Relaxed crystal structures

LiOsF6 (R-3), relaxed in r2SCAN:
{"group": "R-3", "cell": {"a": 5.052, "c": 13.583}, "sites": [["Li", "3a", 0, 0, 0], ["Os", "3b", 0, 0, 0.5], ["F", "18f", 0.0117, 0.3822, 0.2471]]}

KOsF6 (R-3), relaxed in r2SCAN:
{"group": "R-3", "cell": {"a": 7.423, "c": 7.359}, "sites": [["K", "3a", 0, 0, 0], ["Os", "3b", 0, 0, 0.5], ["F", "18f", 0.0627, 0.2284, 0.6529]]}

KOsF6 (R-3), relaxed in r2SCANh:
{"group": "R-3", "cell": {"a": 7.422, "c": 7.361}, "sites": [["K", "3a", 0, 0, 0], ["Os", "3b", 0, 0, 0.5], ["F", "18f", 0.0633, 0.2277, 0.6522]]}

Th3OsSe2 (C2/m), relaxed in r2SCAN:
{"group": "C2/m", "cell": {"a": 7.295, "b": 12.708, "c": 7.548, "beta": 108.73}, "sites": [["Th", "4i", 0.2859, 0, 0.7807], ["Th", "8j", 0.2431, 0.3212, 0.778], ["Os", "4g", 0, 0.3314, 0], ["Se", "2a", 0, 0, 0], ["Se", "2d", 0, 0.5, 0.5], ["Se", "4h", 0, 0.1572, 0.5]]}

LiLa2OsO6 (P21/c), relaxed in r2SCAN:
{"group": "P2_1/c", "cell": {"a": 5.562, "b": 5.674, "c": 9.628, "beta": 125.14}, "sites": [["Li", "2a", 0, 0, 0], ["La", "4e", 0.2396, 0.0479, 0.7489], ["Os", "2d", 0.5, 0, 0.5], ["O", "4e", 0.1745, 0.1979, 0.4578], ["O", "4e", 0.2596, 0.7179, 0.455], ["O", "4e", 0.3399, 0.0208, 0.2578]]}

NaLa2OsO6 (P21/c), relaxed in r2SCAN:
{"group": "P2_1/c", "cell": {"a": 5.619, "b": 5.951, "c": 9.771, "beta": 124.52}, "sites": [["Na", "2a", 0, 0, 0], ["La", "4e", 0.2311, 0.0641, 0.7476], ["Os", "2d", 0.5, 0, 0.5], ["O", "4e", 0.1638, 0.176, 0.4511], ["O", "4e", 0.269, 0.7215, 0.4383], ["O", "4e", 0.3765, 0.0425, 0.269]]}

Ba2LuOsO6 (Fm-3m), relaxed in r2SCAN:
{"group": "Fm-3m", "cell": {"a": 8.3}, "sites": [["Ba", "8c", 0.25, 0.25, 0.25], ["Lu", "4a", 0, 0, 0], ["Os", "4b", 0.5, 0.5, 0.5], ["O", "24e", 0.2629, 0, 0]]}

Ca2InOsO6 (P21/c), relaxed in r2SCAN:
{"group": "P2_1/c", "cell": {"a": 5.476, "b": 5.691, "c": 9.564, "beta": 124.81}, "sites": [["Ca", "4e", 0.2646, 0.0584, 0.7487], ["In", "2a", 0, 0, 0], ["Os", "2d", 0.5, 0, 0.5], ["O", "4e", 0.1559, 0.0402, 0.2623], ["O", "4e", 0.2607, 0.6887, 0.0523], ["O", "4e", 0.376, 0.2128, 0.0588]]}

Sr2InOsO6 (P21/c), relaxed in r2SCAN:
{"group": "P2_1/c", "cell": {"a": 5.701, "b": 5.718, "c": 9.858, "beta": 125.16}, "sites": [["Sr", "4e", 0.2566, 0.0318, 0.7502], ["In", "2a", 0, 0, 0], ["Os", "2d", 0.5, 0, 0.5], ["O", "4e", 0.1914, 0.0145, 0.2614], ["O", "4e", 0.263, 0.7049, 0.0361], ["O", "4e", 0.3348, 0.226, 0.0376]]}

Sr2YOsO6 (P21/c), relaxed in r2SCAN:
{"group": "P2_1/c", "cell": {"a": 5.779, "b": 5.825, "c": 9.997, "beta": 125}, "sites": [["Sr", "4e", 0.2581, 0.0337, 0.7507], ["Y", "2a", 0, 0, 0], ["Os", "2d", 0.5, 0, 0.5], ["O", "4e", 0.1945, 0.0176, 0.2661], ["O", "4e", 0.2675, 0.6997, 0.0371], ["O", "4e", 0.342, 0.2292, 0.0389]]}
